Relaxed surfaces of Ti2O3 (R-3c)

Miller indices refer to the conventional cell with roughly a = 5.1 Å, c = 13.8 Å. A slab's termination, or an adsorbate's site, needn't be the most stable one. Unless it was free, the lattice is the bulk crystal's, which may come from another functional.

A (1 0 -1 10) slab (48 O and 32 Ti atoms), relaxed in r2SCAN:
80
Lattice="5.097 0 0 0 15.4113 0 0 0 26.6729" pbc="T T F"
O 1.012 0.509 7.704
Ti 5.039 2.099 7.844
O 3.256 2.405 8.261
Ti 2.626 0.638 8.838
O 0.764 3.518 8.775
Ti 5.019 14.659 8.818
O 1.533 11.625 8.871
O 3.337 5.078 9.148
O 4.313 12.871 9.112
Ti 2.52 6.709 9.197
O 0.733 6.599 9.612
O 1.731 14.407 9.727
Ti 2.459 3.357 9.85
Ti 0.167 11.181 10.025
Ti 2.614 12.637 9.951
Ti 5.08 4.798 10.11
O 3.445 8.045 10.05
O 4.133 0.213 10.211
O 1.798 1.582 10.517
O 0.765 9.415 10.483
O 3.389 10.934 10.849
O 4.21 3.19 10.971
Ti 0.012 7.701 11.205
O 1.58 4.492 11.349
O 0.994 12.225 11.341
Ti 2.523 9.172 11.411
Ti 2.537 15.316 11.431
Ti 0 1.465 11.475
O 4.29 5.878 11.743
O 3.32 13.524 11.787
O 1.732 7.442 12.259
O 0.785 15.123 12.306
Ti 5.081 4.166 12.619
O 4.147 8.713 12.648
Ti 2.599 11.789 12.59
O 3.487 1.047 12.733
Ti 2.534 5.645 12.713
Ti 5.082 13.325 12.734
O 0.778 2.384 13.135
O 1.777 10.031 13.108
O 4.319 11.582 13.538
O 3.32 3.935 13.564
Ti 0.015 0.64 13.939
O 1.61 12.919 13.94
O 0.95 5.253 14.025
Ti 2.563 8.321 13.96
Ti 2.498 2.176 14.082
Ti 0.016 9.8 14.054
O 3.365 6.523 14.414
O 4.312 14.254 14.366
O 1.777 0.441 14.885
O 0.807 8.088 14.93
Ti 0 12.501 15.198
Ti 2.559 14.061 15.242
O 4.103 1.74 15.332
Ti 2.574 4.793 15.262
O 3.517 9.473 15.324
Ti 5.085 6.265 15.468
O 0.887 10.775 15.702
O 1.708 3.031 15.824
O 4.332 4.551 16.19
O 3.299 12.384 16.156
O 0.964 13.752 16.462
Ti 4.93 2.784 16.648
O 1.652 5.921 16.623
Ti 0.017 9.167 16.563
Ti 2.483 1.328 16.721
Ti 2.638 10.608 16.823
O 3.366 14.969 16.946
O 4.364 7.367 17.061
Ti 2.577 7.256 17.475
O 1.76 8.888 17.525
O 0.784 1.094 17.56
O 3.564 2.341 17.802
Ti 2.471 13.328 17.835
O 4.333 10.447 17.898
Ti 0.078 14.717 17.855
O 1.841 11.561 18.412
Ti 0.058 11.866 18.828
O 4.085 13.457 18.969

A (10-17) slab (36 O and 24 Ti atoms), relaxed in r2SCAN:
60
Lattice="5.097 0 0 -2.5485 11.2737 0 0 0 26.3671" pbc="T T F"
O 1.522 4.124 7.527
O -0.819 5.352 7.954
Ti 0.032 6.977 8.134
O 1.823 6.884 8.53
Ti 0.198 3.51 8.592
O 0.723 1.655 8.744
Ti 2.585 5.022 8.778
O -0.868 8.246 9.116
O 3.42 3.272 9.414
Ti 5.009 0.058 9.669
O 1.772 9.575 9.662
Ti 2.411 1.602 9.769
O 0.94 4.592 10.029
Ti 2.556 7.784 10.217
O -0.812 11.024 10.372
O 3.316 5.915 10.585
Ti 0.033 9.197 10.625
O 4.105 0.993 10.998
Ti 2.574 4.066 11.202
O 0.834 7.415 11.255
Ti -0.005 5.599 11.494
O 1.74 2.236 11.559
O -1.601 8.663 11.793
O -0.789 3.768 12.122
Ti 2.533 0.447 12.184
O 0.8 9.912 12.417
Ti -0.009 1.951 12.519
O 1.602 5.034 12.697
Ti -0.01 8.129 13.011
O 0.789 0.119 13.093
O -0.789 6.298 13.274
Ti 2.558 9.561 13.356
O 3.495 1.383 13.67
Ti 0.009 4.466 13.848
O 1.748 7.778 13.95
O 0.789 2.648 14.245
Ti 2.564 5.969 14.183
O -0.947 9.027 14.574
O 3.357 4.181 14.809
Ti 0.005 0.817 14.873
O 1.714 10.276 15.112
Ti 2.523 2.351 15.165
O 0.992 5.423 15.369
Ti 2.516 8.493 15.742
O 1.781 0.501 15.782
O 3.361 6.666 15.995
Ti -0.007 9.907 16.15
O 4.157 1.825 16.338
Ti 2.686 4.815 16.598
Ti 0.088 6.359 16.698
O 0.776 8.116 16.705
O 1.677 3.145 16.953
O -1.681 9.445 17.251
Ti 2.512 1.395 17.589
O -0.723 4.762 17.624
Ti -0.198 2.907 17.775
O 0.725 10.806 17.837
Ti 2.517 10.714 18.233
O 0.819 1.065 18.413
O 3.575 2.293 18.84

A (0 1 -1 11) slab (54 O and 36 Ti atoms), relaxed in r2SCAN with the first 35 atoms held:
90
Lattice="5.097 0 0 2.5485 16.8217 0 0 0 26.3092" pbc="T T F"
O 3.35 10.268 11.14
O 1.747 1.309 11.295
Ti 5.097 4.332 11.476
O 6.042 8.932 11.518
Ti 5.097 13.532 11.56
O 6.844 16.555 11.741
O 3.35 7.596 11.897
Ti 5.097 10.62 12.078
O 4.152 15.219 12.12
Ti 2.548 2.997 12.162
O 5.898 6.021 12.343
O 6.844 13.884 12.498
Ti 2.548 0.085 12.679
O 3.494 4.685 12.721
Ti 2.548 9.285 12.763
O 4.295 12.308 12.944
O 0.802 3.349 13.1
Ti 2.548 6.373 13.281
O 6.7 10.972 13.323
Ti 2.548 15.572 13.365
O 3.35 1.774 13.546
O 4.295 9.637 13.701
O 0.945 0.438 13.924
Ti 2.548 12.66 13.882
Ti 5.097 5.038 13.966
O 1.747 8.061 14.147
O 5.898 15.924 14.303
Ti 5.097 2.126 14.484
O 4.152 6.725 14.526
Ti 5.097 11.325 14.568
O 3.35 14.348 14.749
O 1.747 5.39 14.904
Ti 5.097 8.413 15.085
O 6.042 13.013 15.127
Ti 2.548 0.791 15.169
O 3.418 6.203 7.686
O 4.934 14.307 7.727
O 0.926 4.954 7.834
Ti 5.1 3.34 7.896
O 3.32 3.47 8.333
Ti 5.04 6.548 8.448
Ti 5.16 9.784 8.416
O 4.02 11.305 8.361
O 0.832 1.935 8.73
O 1.817 9.739 8.94
Ti 5.092 12.86 8.927
Ti 5.038 15.735 8.852
Ti 2.539 5.267 8.986
O 3.433 0.557 9.078
O 4.38 8.356 9.356
O 3.347 16.068 9.496
Ti 2.501 11.513 9.629
Ti 2.556 2.244 9.698
O 1.601 6.879 9.696
O 5.93 14.52 9.999
O 4.294 5.582 10.07
O 3.52 13.148 10.247
Ti 5.059 0.897 10.272
Ti 2.585 8.554 10.294
O 1.75 3.992 10.51
O 5.898 11.908 10.662
O 4.167 2.604 10.93
Ti 2.598 14.842 10.894
Ti 5.102 7.255 10.966
O 4.283 3.806 15.377
O 3.328 11.618 15.488
Ti 2.572 7.105 15.735
O 1.577 2.497 15.778
Ti 5.118 14.648 15.799
O 5.899 10.019 15.979
O 4.314 1.125 16.099
O 3.521 8.768 16.396
Ti 2.64 13.322 16.379
Ti 2.502 4.152 16.478
O 5.89 7.387 16.634
O 4.372 16.374 16.563
Ti 5.025 2.935 17.026
Ti 2.486 10.413 17.025
O 6.774 14.967 16.979
Ti 2.604 16.564 16.991
O 3.341 5.899 17.118
O 4.369 13.531 17.321
O 0.891 4.528 17.64
Ti 5.107 9.047 17.717
O 6.919 12.169 17.747
O 3.406 3.234 17.784
Ti 5.026 6.187 17.804
Ti 5.147 12.085 18.213
O 4.016 10.573 18.286
O 4.951 7.597 18.933
